Relaxed structures from a DFT study of an O vacancy holding one H in amorphous In-Ga-Zn oxide (In:Ga:Zn = 3:1:1)

They can include metastable forms and reference structures, such as a clean host or a free molecule. Learned potentials proposed many of the starting structures, and made any amorphous part.

A periodic cell (Ga14HIn42O97Zn14, charge +1), relaxed in r2SCAN:
168
Lattice="12.9995 0 0 0 12.9995 0 0 0 12.9995" pbc="T T T"
O 2.43 2.457 0.136
O 5.04 5.62 0.132
O 5.386 8.461 0.075
O 12.527 2.403 0.164
In 0.829 4.068 0.339
In 1.656 11.364 0.382
In 9.007 4.744 0.626
O 9.641 2.615 0.725
O 8.647 9.584 0.662
O 8.808 12.71 0.678
In 12.687 8.887 0.793
O 8.149 6.876 0.857
Zn 3.715 1.208 0.961
In 5.524 3.914 1.142
O 3.547 10.468 1.061
O 11.287 10.839 1.056
Ga 5.227 11.306 1.126
O 2.439 4.907 1.304
O 0.218 6.934 1.346
Zn 6.962 8.633 1.278
O 10.884 7.959 1.535
O 0.956 0.044 1.702
Zn 4.877 6.776 1.739
O 3.067 7.79 1.828
O 4.818 12.927 1.813
In 11.375 2.482 1.862
O 7.387 4.213 1.941
O 12.442 4.458 2.003
O 0.818 10.228 1.991
Ga 1.804 6.446 2.065
O 6.503 10.461 2.121
Ga 11.541 6.235 2.175
O 4.451 2.527 2.31
In 9.963 9.723 2.371
Ga 9.032 0.062 2.492
O 10.823 0.509 2.548
O 9.897 5.311 2.463
In 12.306 11.926 2.582
O 6.316 7.547 2.822
O 7.693 1.175 3.03
O 4.745 5.198 2.994
In 8.224 6.56 2.975
In 2.685 9.66 2.959
In 3.057 3.94 3.177
In 5.523 1.023 3.503
O 9.032 11.444 3.467
O 1.48 2.626 3.633
In 7.958 3.219 3.58
In 1.758 0.533 3.67
O 1.59 5.648 3.738
O 9.07 8.377 3.706
O 11.273 2.9 3.888
O 11.607 10.268 3.948
O 11.784 6.68 3.992
O 2.324 11.486 4.047
In 0.011 4.061 4.064
In 7.092 10.87 4.073
O 4.232 9.566 4.444
Zn 5.788 8.313 4.462
O 1.449 8.738 4.486
O 3.638 0.861 4.641
O 7.57 5.25 4.578
O 0.003 12.71 4.559
O 6.152 2.813 4.734
O 5.807 12.31 4.676
In 5.458 5.086 4.981
In 0.518 6.916 5.074
In 10.669 8.129 5.072
Zn 10.388 11.301 5.106
Ga 10.547 1.917 5.225
In 0.619 10.575 5.245
O 8.88 2.67 5.363
O 3.539 4.088 5.368
In 3.943 11.659 5.422
O 6.871 9.483 5.529
O 10.244 0.139 5.811
O 5.001 7.071 5.774
O 0.216 4.802 6.023
In 3.248 8.477 5.986
Zn 8.802 4.95 6.077
In 3.341 2.167 6.241
O 9.338 6.907 6.244
O 9.861 9.772 6.223
Ga 7.042 2.323 6.299
O 11.884 2.197 6.476
Zn 8.217 8.604 6.486
O 1.978 6.949 6.561
O 12.212 7.881 6.596
O 2.351 10.311 6.579
In 12.726 0.284 6.686
O 1.815 0.752 6.744
O 12.333 11.217 6.812
O 7.35 0.63 6.965
In 2.759 5.09 7.112
Ga 12.129 3.889 7.212
Ga 9.094 0.175 7.27
O 5.223 2.155 7.292
O 7.543 3.849 7.278
O 10.382 4.507 7.274
O 4.413 11.826 7.459
O 4.821 5.226 7.638
O 2.406 3.197 8.014
In 5.535 7.142 7.985
In 10.212 6.672 8.111
O 7.467 7.739 8.124
In 10.868 10.307 8.064
In 0.45 7.317 8.174
O 3.917 8.455 8.178
In 5.567 0.308 8.258
O 9.321 11.709 8.338
Zn 5.736 3.765 8.378
In 3.091 10.485 8.534
H 12.828 3.795 8.643
O 9.49 1.354 8.671
O 12.709 0.637 8.844
In 1.938 1.133 8.79
In 9.08 3.446 8.792
O 1.932 5.959 8.922
O 9.901 8.652 8.92
O 11.928 6.401 9.238
O 1.305 8.857 9.314
O 1.984 12.054 9.407
O 9.236 5.453 9.54
Zn 2.837 7.628 9.634
Ga 8.214 8.679 9.579
O 4.02 0.977 9.764
Zn 11.303 1.504 9.814
O 6.949 3.492 9.819
O 6.652 12.44 9.772
In 1.553 4.173 9.909
O 11.877 10.653 9.914
Zn 0.154 12.038 9.915
O 6.677 9.487 10.134
In 8.729 12.759 10.098
O 10.652 3.219 10.232
O 5.684 6.491 10.309
O 4.132 10.638 10.485
O 1.54 2.106 10.607
O 3.564 4.305 10.688
In 7.562 5.611 10.672
Ga 5.918 11.031 10.677
In 11.353 5.07 10.786
Zn 0.07 9.202 10.753
Zn 3.359 12.368 10.791
O 8.215 7.618 11.144
In 3.625 2.349 11.344
O 9.015 11.052 11.332
O 10.577 0.329 11.36
O 8.066 1.309 11.448
O 3.185 7.198 11.424
Ga 6.926 2.698 11.49
O 0.337 4.805 11.462
Ga 4.323 5.763 11.474
Zn 6.234 8.109 11.459
In 11.09 11.193 11.917
O 11.524 8.955 11.991
O 0.131 12.148 11.978
O 7.57 4.271 12.22
O 1.359 9.447 12.367
In 0.898 1.058 12.521
O 5.39 2.457 12.483
O 10.445 5.801 12.468
O 6.255 11.345 12.513
O 2.837 12.923 12.515
Ga 9.47 1.179 12.62
In 9.714 7.809 12.696
In 3.318 8.704 12.817
Ga 8.073 11.172 12.921

A periodic cell (Ga14HIn42O97Zn14, charge +1), relaxed in HSE06:
168
Lattice="12.9995 0 0 0 12.9995 0 0 0 12.9995" pbc="T T T"
O 2.451 2.443 0.106
O 5.019 5.595 0.137
O 5.374 8.438 0.103
O 12.574 2.369 0.206
In 0.83 4.047 0.337
In 1.652 11.348 0.395
In 9.006 4.747 0.631
O 9.671 2.622 0.702
O 8.65 9.592 0.68
O 8.801 12.714 0.682
In 12.688 8.883 0.788
Zn 3.734 1.203 0.938
O 8.154 6.878 0.873
In 5.524 3.899 1.131
O 3.54 10.451 1.081
O 11.297 10.847 1.052
Ga 5.218 11.295 1.128
O 2.412 4.883 1.32
O 0.215 6.935 1.348
Zn 6.96 8.639 1.303
O 10.891 7.963 1.521
O 0.969 0.019 1.727
Zn 4.892 6.776 1.729
O 3.05 7.774 1.848
O 4.829 12.924 1.799
In 11.374 2.471 1.856
O 7.388 4.164 1.916
O 12.439 4.453 2.001
O 0.82 10.206 1.988
Ga 1.79 6.427 2.069
O 6.478 10.448 2.132
Ga 11.545 6.243 2.182
O 4.456 2.525 2.302
In 9.989 9.723 2.372
Ga 9.032 0.053 2.492
O 10.821 0.501 2.536
O 9.899 5.325 2.453
In 12.307 11.933 2.58
O 6.324 7.53 2.846
O 7.688 1.158 3.028
O 4.737 5.188 2.977
In 8.242 6.575 2.979
In 2.658 9.641 2.979
In 3.067 3.934 3.179
In 5.513 1.012 3.491
O 9.023 11.435 3.456
O 1.514 2.62 3.65
In 7.929 3.198 3.569
In 1.763 0.524 3.68
O 1.583 5.639 3.74
O 9.109 8.37 3.699
O 11.311 2.856 3.878
O 11.617 10.321 3.926
In 0.028 4.034 4.039
O 11.788 6.726 3.98
In 7.094 10.877 4.057
O 2.326 11.475 4.056
Zn 5.764 8.309 4.479
O 1.42 8.741 4.525
O 4.195 9.535 4.466
O 3.634 0.86 4.646
O 7.565 5.241 4.551
O 5.791 12.294 4.643
O 0.024 12.718 4.578
O 6.147 2.794 4.721
In 5.466 5.108 4.93
In 0.508 6.889 5.082
In 10.654 8.098 5.1
Zn 10.39 11.302 5.103
Ga 10.541 1.908 5.214
O 8.881 2.676 5.329
In 0.621 10.594 5.256
O 3.578 4.105 5.388
In 3.95 11.648 5.405
O 6.889 9.486 5.49
O 10.209 0.14 5.799
O 4.993 7.045 5.792
O 0.151 4.791 5.97
In 3.21 8.471 6.005
Zn 8.788 4.946 6.069
In 3.347 2.18 6.235
O 9.89 9.767 6.225
Ga 7.037 2.316 6.283
O 9.313 6.907 6.263
O 11.853 2.176 6.488
Zn 8.218 8.642 6.505
O 1.973 6.917 6.561
O 12.193 7.813 6.608
O 2.357 10.321 6.587
In 12.745 0.295 6.694
O 1.816 0.791 6.758
O 12.331 11.232 6.816
O 7.346 0.632 6.957
In 2.817 5.104 7.15
Ga 12.106 3.883 7.185
Ga 9.088 0.186 7.272
O 5.22 2.152 7.288
O 7.539 3.83 7.26
O 10.366 4.505 7.267
O 4.434 11.849 7.426
O 4.815 5.262 7.751
O 2.416 3.216 8.011
In 5.525 7.168 7.992
In 10.21 6.671 8.111
O 7.428 7.803 8.127
In 10.862 10.325 8.074
In 0.431 7.279 8.181
O 3.903 8.47 8.176
In 5.571 0.316 8.254
O 9.33 11.728 8.344
Zn 5.757 3.764 8.364
In 3.139 10.527 8.508
H 12.832 3.811 8.61
O 9.472 1.364 8.674
O 12.717 0.646 8.844
In 1.942 1.148 8.791
In 9.076 3.458 8.781
O 1.92 5.957 8.93
O 9.886 8.66 8.896
O 11.904 6.391 9.25
O 1.25 8.818 9.312
O 1.993 12.062 9.385
O 9.193 5.465 9.497
Zn 2.802 7.65 9.643
Ga 8.215 8.673 9.593
O 4.02 0.993 9.762
Zn 11.292 1.512 9.807
O 6.967 3.495 9.816
O 6.666 12.456 9.759
In 1.551 4.177 9.91
O 11.872 10.665 9.918
Zn 0.163 12.041 9.908
In 8.736 12.77 10.102
O 10.656 3.244 10.197
O 6.712 9.506 10.19
O 5.707 6.498 10.344
O 4.165 10.688 10.43
O 1.55 2.112 10.599
O 3.542 4.326 10.707
In 7.572 5.617 10.68
Ga 5.941 11.054 10.677
In 11.356 5.067 10.79
Zn 0.05 9.194 10.757
Zn 3.349 12.385 10.785
O 8.231 7.616 11.153
In 3.637 2.376 11.323
O 9.032 11.082 11.348
O 10.578 0.341 11.361
O 3.216 7.228 11.423
O 8.066 1.309 11.454
Ga 6.943 2.708 11.483
O 0.327 4.77 11.466
Ga 4.331 5.776 11.474
Zn 6.239 8.113 11.483
In 11.101 11.203 11.921
O 11.517 8.966 12.003
O 0.14 12.15 11.981
O 7.592 4.277 12.209
O 10.413 5.801 12.441
O 1.364 9.44 12.379
In 0.927 1.045 12.513
O 5.397 2.472 12.458
O 6.26 11.338 12.52
O 2.827 12.89 12.524
Ga 9.465 1.173 12.623
In 9.71 7.806 12.709
In 3.304 8.68 12.862
Ga 8.08 11.172 12.925

A periodic cell (Ga14In42O98Zn14), relaxed in r2SCAN:
168
Lattice="12.9995 0 0 0 12.9995 0 0 0 12.9995" pbc="T T T"
O 5.005 5.569 0.141
O 5.376 8.398 0.115
O 2.421 2.445 0.177
O 12.489 2.365 0.164
In 0.819 4.045 0.384
In 1.667 11.346 0.43
In 9.028 4.769 0.642
O 9.722 2.715 0.658
O 8.636 9.52 0.673
O 8.848 12.571 0.692
In 12.685 8.892 0.835
O 8.159 6.84 0.867
Zn 3.76 1.191 0.958
In 5.573 3.886 1.146
O 3.558 10.44 1.098
O 11.314 10.823 1.111
Ga 5.247 11.269 1.164
Zn 6.96 8.602 1.303
O 2.428 4.885 1.359
O 0.224 6.941 1.421
O 10.884 7.946 1.566
O 0.958 0.038 1.743
Zn 4.885 6.748 1.742
O 4.846 12.899 1.835
In 11.359 2.461 1.896
O 3.073 7.762 1.87
O 7.418 4.2 1.98
O 0.834 10.22 2.041
O 12.46 4.433 2.053
Ga 1.807 6.424 2.122
Ga 11.561 6.237 2.235
O 6.465 10.387 2.195
O 4.476 2.51 2.313
Ga 9.026 0.042 2.406
In 9.94 9.725 2.379
O 9.92 5.323 2.488
O 10.815 0.522 2.64
In 12.298 11.927 2.63
O 6.324 7.504 2.852
O 7.713 1.163 3.044
O 4.751 5.175 3.003
In 8.249 6.557 2.998
In 2.708 9.646 3
In 3.071 3.909 3.199
In 5.552 1 3.514
O 9.042 11.44 3.497
In 7.975 3.194 3.616
In 1.785 0.507 3.696
O 1.493 2.611 3.718
O 9.079 8.376 3.739
O 1.586 5.621 3.797
O 11.229 2.942 3.912
O 11.61 10.243 4.005
In 0.009 4.042 4.134
O 11.782 6.674 4.052
In 7.113 10.867 4.111
O 2.348 11.467 4.097
Zn 5.807 8.295 4.488
O 1.478 8.723 4.511
O 4.248 9.538 4.494
O 3.667 0.859 4.64
O 7.589 5.243 4.596
O 0.021 12.692 4.574
O 6.152 2.803 4.749
O 5.827 12.305 4.729
In 5.474 5.079 4.975
In 0.53 6.921 5.108
In 10.689 8.175 5.108
Zn 10.36 11.309 5.117
Ga 10.54 1.904 5.229
In 0.618 10.532 5.294
O 8.869 2.655 5.417
O 3.561 4.095 5.403
In 3.956 11.652 5.477
O 6.876 9.473 5.564
O 10.256 0.139 5.839
O 5.046 7.036 5.821
In 3.272 8.455 6.037
O 0.19 4.803 6.113
Zn 8.795 4.962 6.097
In 3.339 2.16 6.242
Ga 7.011 2.334 6.335
O 9.358 6.932 6.277
O 9.846 9.806 6.275
O 11.913 2.206 6.444
Zn 8.222 8.611 6.531
O 1.986 6.941 6.598
O 12.28 7.989 6.574
O 2.37 10.293 6.621
In 12.758 0.283 6.669
O 1.867 0.691 6.732
O 12.351 11.22 6.844
O 7.377 0.68 7.068
In 2.716 5.068 7.16
Ga 9.136 0.245 7.317
O 5.207 2.139 7.319
O 7.456 3.895 7.284
Ga 12.058 3.884 7.259
O 10.302 4.501 7.318
O 4.437 11.811 7.515
O 4.731 5.238 7.778
O 2.371 3.152 8.004
In 5.543 7.114 8.044
In 10.87 10.351 8.108
In 10.115 6.684 8.186
In 0.4 7.322 8.2
O 7.485 7.708 8.173
O 3.919 8.43 8.223
In 5.586 0.302 8.319
Zn 5.665 3.756 8.427
O 9.363 11.8 8.402
O 9.633 1.494 8.614
In 3.086 10.466 8.586
O 12.77 0.626 8.795
In 1.96 1.1 8.789
In 8.946 3.444 8.819
O 9.867 8.697 8.938
O 12.477 3.654 9.031
O 1.837 5.926 8.953
O 11.843 6.515 9.295
O 1.293 8.846 9.348
O 1.973 12.034 9.457
Zn 11.484 1.821 9.564
O 9.221 5.383 9.596
Zn 2.789 7.571 9.641
Ga 8.197 8.712 9.624
O 4.03 0.968 9.792
O 6.911 3.454 9.849
In 1.412 4.104 9.906
O 6.699 12.476 9.851
O 11.873 10.67 9.958
Zn 0.119 12.084 9.954
O 6.637 9.485 10.14
In 8.815 12.781 10.2
O 5.698 6.46 10.356
O 4.146 10.655 10.512
O 1.549 2.034 10.645
O 10.388 3.094 10.682
O 3.497 4.298 10.681
In 11.395 4.987 10.73
Ga 5.931 11.051 10.709
In 7.577 5.612 10.784
Zn 0.049 9.219 10.783
Zn 3.348 12.371 10.83
O 10.706 0.37 11.235
O 8.202 7.629 11.169
O 9.039 11.007 11.336
In 3.599 2.363 11.357
O 3.202 7.196 11.432
O 8.208 1.385 11.453
Ga 6.928 2.639 11.524
Ga 4.297 5.728 11.477
Zn 6.196 8.11 11.47
O 0.335 4.822 11.55
Ga 9.924 1.869 12.049
O 11.526 8.983 12.038
In 11.078 11.271 11.989
O 0.145 12.128 12.032
O 7.517 4.231 12.286
O 10.401 5.794 12.377
O 1.363 9.432 12.409
O 5.378 2.396 12.495
O 6.257 11.272 12.549
In 0.907 1.038 12.558
O 2.853 12.903 12.568
In 9.74 7.8 12.7
In 3.307 8.673 12.856
Ga 8.094 11.14 12.941

A periodic cell (Ga14HIn42O97Zn14, charge -1), relaxed in r2SCAN:
168
Lattice="12.9995 0 0 0 12.9995 0 0 0 12.9995" pbc="T T T"
O 5.059 5.591 0.137
In 0.811 4.051 0.312
O 12.685 2.297 0.413
In 1.655 11.392 0.426
O 9.826 2.7 0.64
In 8.968 4.646 0.694
O 8.958 12.458 0.658
Zn 3.73 1.253 0.78
O 8.086 6.766 0.797
In 12.739 8.877 0.82
O 8.655 9.497 0.769
In 5.516 3.85 1.11
O 3.558 10.439 1.057
O 11.355 10.771 1.115
Ga 5.223 11.294 1.113
Zn 6.911 8.585 1.24
O 2.423 4.859 1.322
O 0.242 6.897 1.323
O 10.934 7.925 1.594
O 4.819 12.945 1.711
Zn 4.872 6.698 1.774
O 3.102 7.742 1.816
O 1.002 12.97 1.798
O 7.381 4.066 1.949
In 11.41 2.402 1.957
O 0.878 10.172 2.027
O 12.46 4.452 2.083
Ga 1.815 6.411 2.078
O 6.484 10.433 2.114
O 4.379 2.503 2.259
Ga 11.596 6.206 2.262
Ga 9.047 0.005 2.375
O 9.905 5.346 2.449
In 10.004 9.716 2.455
O 10.824 0.468 2.615
In 12.338 11.908 2.635
O 6.33 7.526 2.812
O 7.71 1.119 2.974
O 4.786 5.148 3.001
In 8.242 6.557 2.995
In 2.743 9.642 2.985
In 3.057 3.936 3.213
In 5.522 0.994 3.425
O 9.055 11.428 3.5
In 7.952 3.142 3.639
In 1.788 0.485 3.691
O 1.518 2.617 3.846
O 1.605 5.617 3.756
O 9.125 8.325 3.751
O 11.18 2.925 3.935
O 11.84 6.714 4.029
O 11.633 10.25 3.992
In 7.103 10.895 4.053
O 2.321 11.422 4.149
In 12.978 4.016 4.174
Zn 5.841 8.318 4.467
O 1.559 8.665 4.499
O 4.277 9.542 4.477
O 3.679 0.839 4.565
O 7.613 5.217 4.576
O 0.006 12.714 4.554
O 6.132 2.765 4.723
O 5.795 12.305 4.654
In 5.502 5.085 5.014
In 0.588 6.881 5.118
Zn 10.402 11.314 5.122
In 10.714 8.1 5.167
Ga 10.524 1.93 5.317
In 0.651 10.426 5.332
O 8.845 2.652 5.436
O 3.594 4.158 5.376
O 6.926 9.504 5.508
In 3.954 11.657 5.492
O 5.095 7.074 5.792
O 10.236 0.13 5.878
In 3.323 8.398 6.039
In 3.329 2.186 6.11
O 0.006 4.883 6.078
Zn 8.831 4.895 6.141
O 9.453 6.833 6.289
O 9.883 9.782 6.267
O 11.968 2.216 6.436
Ga 6.919 2.381 6.383
O 12.422 8.124 6.51
In 12.815 0.286 6.601
O 1.951 0.582 6.642
O 2.029 6.884 6.639
Zn 8.229 8.692 6.575
O 2.436 10.229 6.65
O 12.379 11.217 6.801
O 7.359 0.696 7.052
In 2.844 5.064 7.25
Ga 9.087 0.168 7.334
O 5.149 2.186 7.283
O 7.431 3.93 7.29
Ga 12.059 3.873 7.374
O 10.247 4.282 7.442
O 4.509 11.822 7.52
O 4.879 5.263 7.685
O 2.337 3.11 7.782
In 5.708 7.125 8.055
O 7.642 7.683 8.119
In 10.941 10.366 8.066
In 0.285 7.186 8.181
In 5.6 0.402 8.324
In 9.714 6.796 8.34
O 3.981 8.357 8.268
O 9.293 11.696 8.424
In 3.221 10.429 8.573
O 12.835 0.573 8.702
In 2.081 1.035 8.668
O 9.61 1.345 8.697
Zn 5.548 3.78 8.668
In 8.844 3.341 8.849
O 1.744 5.778 8.986
O 9.921 8.817 9.023
O 11.631 6.41 9.183
O 1.211 8.677 9.34
O 2.035 11.983 9.414
In 0.766 3.915 9.465
Zn 2.726 7.448 9.604
Zn 11.42 1.463 9.713
O 6.869 2.79 9.653
O 9.065 5.313 9.664
O 4.051 0.946 9.768
Zn 0.193 12.039 9.914
O 6.672 12.535 9.865
O 6.738 9.632 9.964
O 11.889 10.68 9.957
Ga 8.559 9.371 10.065
In 8.731 12.798 10.199
O 1.724 2.245 10.34
O 4.3 4.307 10.341
O 5.975 6.57 10.368
O 4.161 10.635 10.542
O 10.36 3.027 10.617
In 11.176 5.008 10.721
Ga 5.926 11.097 10.682
Zn 0.057 9.197 10.77
Zn 3.37 12.385 10.817
H 12.547 1.599 10.975
In 3.639 2.568 11.155
In 7.841 5.925 11.19
O 10.554 0.233 11.272
O 8.337 7.963 11.277
Zn 6.199 8.306 11.274
O 8.984 10.85 11.275
O 0.127 4.647 11.415
Ga 4.572 5.773 11.386
O 3.329 7.133 11.363
Ga 6.871 2.559 11.465
O 8.163 1.299 11.616
Ga 9.876 1.832 12.046
O 11.535 8.966 12.04
In 11.12 11.248 12.013
O 0.143 12.077 12.013
In 0.86 1.137 12.191
O 7.516 4.16 12.171
O 10.079 5.799 12.263
O 1.392 9.415 12.375
O 5.329 2.362 12.481
O 6.284 11.294 12.515
O 2.755 12.95 12.495
In 9.774 7.84 12.832
In 3.333 8.653 12.79
O 2.423 2.528 12.904
O 5.419 8.498 12.959
Ga 8.073 11.071 12.994

A periodic cell (Ga14HIn42O97Zn14, charge -1), relaxed in HSE06:
168
Lattice="12.9995 0 0 0 12.9995 0 0 0 12.9995" pbc="T T T"
Ga 8.081 11.071 0.009
O 5.035 5.576 0.144
In 0.815 4.036 0.313
In 1.648 11.381 0.437
O 12.787 2.256 0.521
O 9.888 2.755 0.588
In 8.953 4.668 0.697
O 8.933 12.473 0.664
Zn 3.739 1.255 0.756
O 8.098 6.777 0.849
In 12.737 8.875 0.821
O 8.661 9.504 0.792
In 5.511 3.84 1.095
O 3.549 10.429 1.069
O 11.357 10.786 1.113
Ga 5.213 11.286 1.109
O 2.399 4.842 1.341
O 0.239 6.905 1.333
Zn 6.907 8.588 1.261
O 10.94 7.928 1.593
O 4.823 12.944 1.69
Zn 4.88 6.697 1.776
O 3.089 7.728 1.832
O 1.016 12.927 1.836
O 7.381 3.996 1.91
In 11.402 2.415 1.951
O 0.88 10.147 2.02
O 12.459 4.463 2.084
Ga 1.8 6.398 2.086
O 6.466 10.43 2.117
O 4.382 2.503 2.246
Ga 11.595 6.208 2.274
Ga 9.043 0 2.378
O 9.901 5.35 2.446
In 10.031 9.713 2.468
O 10.815 0.479 2.598
In 12.324 11.93 2.635
O 6.333 7.521 2.834
O 7.698 1.1 2.977
O 4.783 5.139 2.992
In 8.256 6.573 3.015
In 2.716 9.629 2.997
In 3.072 3.931 3.214
In 5.508 0.984 3.406
O 9.053 11.419 3.491
In 7.91 3.124 3.627
In 1.788 0.484 3.704
O 1.603 5.621 3.766
O 9.163 8.317 3.76
O 1.553 2.619 3.859
O 11.259 2.879 3.938
O 11.845 6.733 4.029
O 11.64 10.304 3.967
In 7.108 10.911 4.029
In 0.011 4.009 4.154
O 2.329 11.421 4.15
O 7.589 5.207 4.548
Zn 5.817 8.33 4.479
O 1.525 8.686 4.536
O 4.239 9.523 4.487
O 3.675 0.837 4.568
O 5.779 12.291 4.613
O 0.025 12.711 4.575
O 6.123 2.735 4.714
In 5.496 5.118 4.984
In 0.579 6.875 5.13
Zn 10.403 11.306 5.127
In 10.695 8.046 5.206
Ga 10.53 1.924 5.308
In 0.665 10.477 5.321
O 8.865 2.677 5.386
O 3.626 4.162 5.376
O 6.937 9.524 5.471
In 3.967 11.645 5.466
O 5.076 7.077 5.799
O 10.201 0.13 5.862
In 3.337 2.191 6.103
Zn 8.831 4.859 6.123
O 12.988 4.855 6.054
In 3.288 8.401 6.054
O 9.435 6.794 6.305
O 9.904 9.762 6.275
Ga 6.897 2.374 6.373
O 11.943 2.175 6.469
O 12.384 8.035 6.538
In 12.83 0.283 6.62
O 2.029 6.864 6.634
Zn 8.212 8.747 6.596
O 1.949 0.603 6.654
O 2.451 10.25 6.654
O 12.375 11.214 6.801
O 7.356 0.701 7.041
Ga 9.08 0.174 7.331
O 5.147 2.181 7.285
O 7.429 3.909 7.269
In 2.856 5.063 7.254
Ga 12.056 3.852 7.356
O 10.248 4.239 7.432
O 4.547 11.843 7.478
O 4.866 5.294 7.725
O 2.35 3.116 7.755
In 5.688 7.147 8.046
O 7.612 7.698 8.097
In 10.936 10.374 8.077
In 0.254 7.13 8.197
In 5.608 0.41 8.323
In 9.693 6.812 8.34
O 3.97 8.381 8.267
O 9.303 11.707 8.422
In 3.291 10.481 8.541
O 12.847 0.563 8.717
In 2.085 1.049 8.665
O 9.59 1.341 8.701
Zn 5.557 3.793 8.66
In 8.847 3.339 8.826
O 1.736 5.76 8.981
O 9.899 8.827 9.019
O 11.593 6.39 9.196
O 1.139 8.608 9.356
O 2.054 11.988 9.389
In 0.754 3.915 9.471
O 9.043 5.314 9.622
Zn 2.697 7.462 9.611
Zn 11.426 1.464 9.699
O 6.887 2.823 9.653
O 4.055 0.955 9.759
Zn 0.216 12.018 9.912
O 6.696 12.547 9.85
O 6.763 9.641 10
O 11.887 10.679 9.96
Ga 8.577 9.377 10.11
In 8.746 12.808 10.198
O 1.734 2.259 10.318
O 4.312 4.316 10.353
O 5.985 6.581 10.385
O 4.199 10.687 10.495
O 10.367 3.038 10.59
In 11.163 5.006 10.727
Ga 5.957 11.118 10.684
Zn 0.028 9.17 10.784
Zn 3.36 12.399 10.813
H 12.545 1.625 11.024
In 3.647 2.58 11.132
In 7.855 5.926 11.148
O 10.557 0.243 11.27
O 8.341 7.959 11.302
Zn 6.196 8.311 11.295
O 9 10.864 11.291
O 0.103 4.623 11.43
Ga 4.58 5.783 11.39
O 3.35 7.153 11.359
Ga 6.885 2.587 11.459
O 8.171 1.32 11.602
Ga 9.878 1.853 12.018
In 11.136 11.257 12.017
O 0.15 12.076 12.015
O 11.52 8.972 12.061
In 0.868 1.139 12.188
O 7.526 4.19 12.158
O 10.039 5.809 12.236
O 1.395 9.406 12.387
O 5.339 2.377 12.459
O 6.293 11.283 12.52
O 2.733 12.938 12.496
In 3.316 8.629 12.825
O 2.444 2.531 12.864
In 9.761 7.837 12.859
O 5.403 8.491 12.98
